Relaxed surfaces of Cu3SbSe4 (I-42m)

Miller indices refer to the conventional cell with roughly a = 5.7 Å, c = 11.3 Å. A slab's termination, or an adsorbate's site, needn't be the most stable one. Unless it was free, the lattice is the bulk crystal's, which may come from another functional.

A (112) slab (9 Cu, 3 Sb and 12 Se atoms), relaxed in RPBE with the first 8 atoms held:
24
Lattice="7.0873 0 0 0 8.2069 0 0 0 21.8665" pbc="T T F"
Se 1.075 1.917 10.486
Se 4.862 4.103 10.493
Se 1.075 6.29 10.486
Se 4.706 0 10.713
Cu 2.336 0 11.381
Cu 5.879 2.052 11.381
Sb 2.336 4.103 11.381
Cu 5.879 6.155 11.381
Se 0.073 0 7.22
Se 3.458 2.139 7.192
Se 3.458 6.067 7.192
Se 7.078 4.103 7.395
Sb 4.675 0 8.044
Cu 1.11 2.082 7.995
Cu 4.772 4.103 7.984
Cu 1.11 6.125 7.995
Se 2.304 0 13.874
Se 5.819 2.072 13.868
Se 5.819 6.135 13.868
Se 2.326 4.103 14.245
Cu 7.044 4.103 14.223
Cu 3.471 2.033 14.258
Cu 3.471 6.174 14.258
Sb 7.011 0 15.057

A (112) slab (9 Cu, 3 Sb and 12 Se atoms), relaxed in RPBE with the first 12 atoms held:
24
Lattice="7.0873 0 0 0 8.2069 0 0 0 21.8665" pbc="T T F"
Se 3.458 2.139 5.942
Se 3.458 6.067 5.942
Se 0.073 0 5.97
Se 7.078 4.103 6.145
Cu 1.11 2.082 6.745
Cu 4.772 4.103 6.734
Cu 1.11 6.125 6.745
Sb 4.675 0 6.794
Se 1.075 1.917 9.236
Se 4.862 4.103 9.243
Se 1.075 6.29 9.236
Se 4.706 0 9.463
Cu 2.298 0 10.09
Cu 5.903 2.064 10.116
Cu 5.903 6.143 10.116
Sb 2.346 4.103 10.221
Se 2.311 0 12.599
Se 5.824 2.076 12.609
Se 5.824 6.131 12.609
Cu 3.477 2.03 13.029
Cu 7.052 4.103 13.009
Cu 3.477 6.176 13.029
Se 2.333 4.103 13.113
Sb 7.021 0 13.791

A (112) slab with H added as an adsorbate (9 Cu, 1 H, 3 Sb and 12 Se atoms), relaxed in RPBE with the first 13 atoms held:
25
Lattice="7.0873 0 0 0 8.2069 0 0 0 21.8665" pbc="T T F"
Sb 7.011 0 5.559
Cu 3.471 2.033 6.358
Se 2.326 4.103 6.371
Cu 7.044 4.103 6.393
Cu 3.471 6.174 6.358
Se 2.304 0 6.743
Se 5.819 2.072 6.748
Se 5.819 6.135 6.748
Cu 2.336 0 9.236
Cu 5.879 2.052 9.236
Sb 2.336 4.103 9.236
Cu 5.879 6.155 9.236
Se 4.706 0 9.903
Se 1.085 1.93 10.135
Se 4.829 4.103 10.105
Se 1.085 6.278 10.135
Sb 4.694 -0.001 12.576
Cu 1.205 1.984 12.641
Cu 4.636 4.103 12.616
Cu 1.205 6.221 12.642
Se 7.082 4.103 13.166
Se 0.075 -0.001 13.441
Se 3.481 2.118 13.491
Se 3.482 6.087 13.491
H 7.02 4.103 14.651

A (112) slab with H added as an adsorbate (9 Cu, 1 H, 3 Sb and 12 Se atoms), relaxed in RPBE with the first 13 atoms held:
25
Lattice="7.0873 0 0 0 8.2069 0 0 0 21.8665" pbc="T T F"
Sb 7.011 0 5.559
Cu 3.471 2.033 6.358
Se 2.326 4.103 6.371
Cu 7.044 4.103 6.393
Cu 3.471 6.174 6.358
Se 2.304 0 6.743
Se 5.819 2.072 6.748
Se 5.819 6.135 6.748
Cu 2.336 0 9.236
Cu 5.879 2.052 9.236
Sb 2.336 4.103 9.236
Cu 5.879 6.155 9.236
Se 4.706 0 9.903
Se 1.066 1.913 10.09
Se 4.836 4.106 10.144
Se 1.087 6.261 10.143
Cu 1.45 1.568 12.434
Cu 4.671 4.218 12.639
Sb 4.68 8.206 12.573
Cu 1.092 6.202 12.673
H 0.439 3.244 12.834
Se 0.029 0.019 13.511
Se 3.524 2.141 13.457
Se 3.393 6.125 13.475
Se 6.898 4.383 13.613

A (112) slab with O2H added as an adsorbate (9 Cu, 1 H, 2 O, 3 Sb and 12 Se atoms), relaxed in RPBE with the first 13 atoms held:
27
Lattice="7.0873 0 0 0 8.2069 0 0 0 21.8665" pbc="T T F"
Sb 7.011 0 5.559
Cu 3.471 2.033 6.358
Se 2.326 4.103 6.371
Cu 7.044 4.103 6.393
Cu 3.471 6.174 6.358
Se 2.304 0 6.743
Se 5.819 2.072 6.748
Se 5.819 6.135 6.748
Cu 2.336 0 9.236
Cu 5.879 2.052 9.236
Sb 2.336 4.103 9.236
Cu 5.879 6.155 9.236
Se 4.706 0 9.903
Se 1.078 1.931 10.127
Se 4.848 4.103 10.102
Se 1.076 6.275 10.138
Sb 4.695 0.013 12.577
Cu 1.182 2.047 12.613
Cu 4.681 4.11 12.588
Cu 1.174 6.213 12.632
Se 0 4.118 13.176
Se 0.079 0.028 13.419
Se 3.482 2.135 13.475
Se 3.48 6.087 13.469
O 0.016 3.919 15.087
O 6.655 5.12 15.761
H 5.698 4.939 15.87

A (112) slab with O2H added as an adsorbate (9 Cu, 1 H, 2 O, 3 Sb and 12 Se atoms), relaxed in RPBE with the first 12 atoms held:
27
Lattice="7.0873 0 0 0 8.2069 0 0 0 21.8665" pbc="T T F"
Se 3.458 2.139 5.942
Se 3.458 6.067 5.942
Se 0.073 0 5.97
Se 7.078 4.103 6.145
Cu 1.11 2.082 6.745
Cu 4.772 4.103 6.734
Cu 1.11 6.125 6.745
Sb 4.675 0 6.794
Se 1.075 1.917 9.236
Se 4.862 4.103 9.243
Se 1.075 6.29 9.236
Se 4.706 0 9.463
Cu 5.906 6.158 10.072
Cu 5.913 2.052 10.157
Sb 2.353 4.11 10.2
Cu 2.288 8.203 10.155
Se 5.856 5.981 12.514
Se 2.167 8.173 12.579
Se 5.766 1.984 12.661
Cu 3.37 1.978 12.891
Cu 7.079 3.967 12.955
Se 2.371 4.156 13.004
Cu 3.536 6.303 13.294
Sb 6.663 8.02 14.019
O 4.689 7.385 14.76
H 3.553 0.623 15.317
O 4.142 0.037 15.838

A (112) slab with O2H added as an adsorbate (9 Cu, 1 H, 2 O, 3 Sb and 12 Se atoms), relaxed in RPBE with the first 12 atoms held:
27
Lattice="7.0873 0 0 0 8.2069 0 0 0 21.8665" pbc="T T F"
Se 3.458 2.139 5.942
Se 3.458 6.067 5.942
Se 0.073 0 5.97
Se 7.078 4.103 6.145
Cu 1.11 2.082 6.745
Cu 4.772 4.103 6.734
Cu 1.11 6.125 6.745
Sb 4.675 0 6.794
Se 1.075 1.917 9.236
Se 4.862 4.103 9.243
Se 1.075 6.29 9.236
Se 4.706 0 9.463
Cu 2.303 0.002 10.117
Cu 5.907 2.049 10.104
Sb 2.35 4.101 10.195
Cu 5.913 6.152 10.166
Se 2.2 0.062 12.522
Se 5.781 2.145 12.578
Se 5.748 6.209 12.659
Cu 3.367 6.265 12.899
Se 2.295 4.121 12.976
Cu 6.992 4.187 12.975
Cu 3.451 2.004 13.181
Sb 6.682 0.143 14.086
H 3.28 0.355 15.311
O 3.885 1.123 15.298
O 5.182 0.421 15.536
